Relaxed point defects in TaNbC (P3m1)

Each is one defect in a periodic cell, named by the atoms that it adds and removes. Nearby atoms may have rearranged, and its site needn't be the most stable one. Unless it was free, the lattice is the bulk crystal's, which may come from another functional.

One interstitial C atom (C25Nb24Ta24), relaxed in r2SCAN with the lattice free:
73
Lattice="0 0 9.9411 9.3716 5.4107 0 -9.3716 5.4107 0" pbc="T T T"
Ta -1.555 2.699 0.014
Ta -3.121 5.406 0.005
Ta 0.002 5.409 0.005
Ta 3.125 5.409 0.005
Ta 6.248 5.406 0.005
Ta -4.689 8.11 0.014
Ta -1.562 8.112 0.005
Ta 1.563 8.118 0.014
Ta 4.689 8.112 0.005
C -7.808 6.309 1.243
Nb 0.026 1.786 2.502
Nb -7.808 4.534 2.502
Nb -4.694 4.511 2.46
Nb -1.562 4.505 2.473
Nb 1.563 4.494 2.46
Nb 4.689 4.505 2.473
Nb -6.271 7.196 2.502
Nb -3.121 7.212 2.473
Nb 0.003 7.209 2.473
Nb 3.124 7.209 2.473
Nb 6.248 7.212 2.473
Nb -1.55 9.922 2.46
C -3.129 3.607 3.736
C -0.003 3.614 3.748
C 3.13 3.614 3.748
C -4.673 6.308 3.748
C -1.56 6.309 3.736
C 1.563 6.302 3.736
C 4.687 6.309 3.736
C 7.8 6.308 3.748
C -3.116 9.018 3.736
C -0.005 9.006 3.748
C 3.132 9.006 3.748
C -7.808 6.309 3.874
Ta -1.559 2.701 4.973
Ta 1.563 2.717 4.999
Ta -6.233 5.4 4.999
Ta -3.12 5.407 4.973
Ta 0 5.409 4.973
Ta 3.127 5.409 4.973
Ta 6.247 5.407 4.973
Ta -4.686 8.112 4.973
Ta -1.561 8.111 4.973
Ta 1.563 8.114 4.973
Ta 4.688 8.111 4.973
Ta -0.012 10.81 4.999
Nb -0.012 1.808 7.424
Nb -4.689 4.508 7.447
Nb -1.563 4.508 7.445
Nb 1.563 4.5 7.447
Nb 4.69 4.508 7.445
Nb -6.233 7.218 7.424
Nb -3.119 7.212 7.445
Nb 0.001 7.208 7.445
Nb 3.126 7.208 7.445
Nb 6.246 7.212 7.445
Nb -1.556 9.919 7.447
Nb 1.563 9.901 7.424
C -7.808 6.309 8.572
C -3.116 3.6 8.714
C -0.006 3.615 8.703
C 3.133 3.615 8.703
C -4.671 6.31 8.703
C -1.56 6.309 8.714
C 1.563 6.316 8.714
C 4.687 6.309 8.714
C 7.798 6.31 8.703
C -3.129 9.011 8.714
C -0.004 9.002 8.703
C 3.131 9.002 8.703
Ta 1.563 2.677 9.914
Ta -9.349 5.42 9.914
Ta -6.267 5.42 9.914
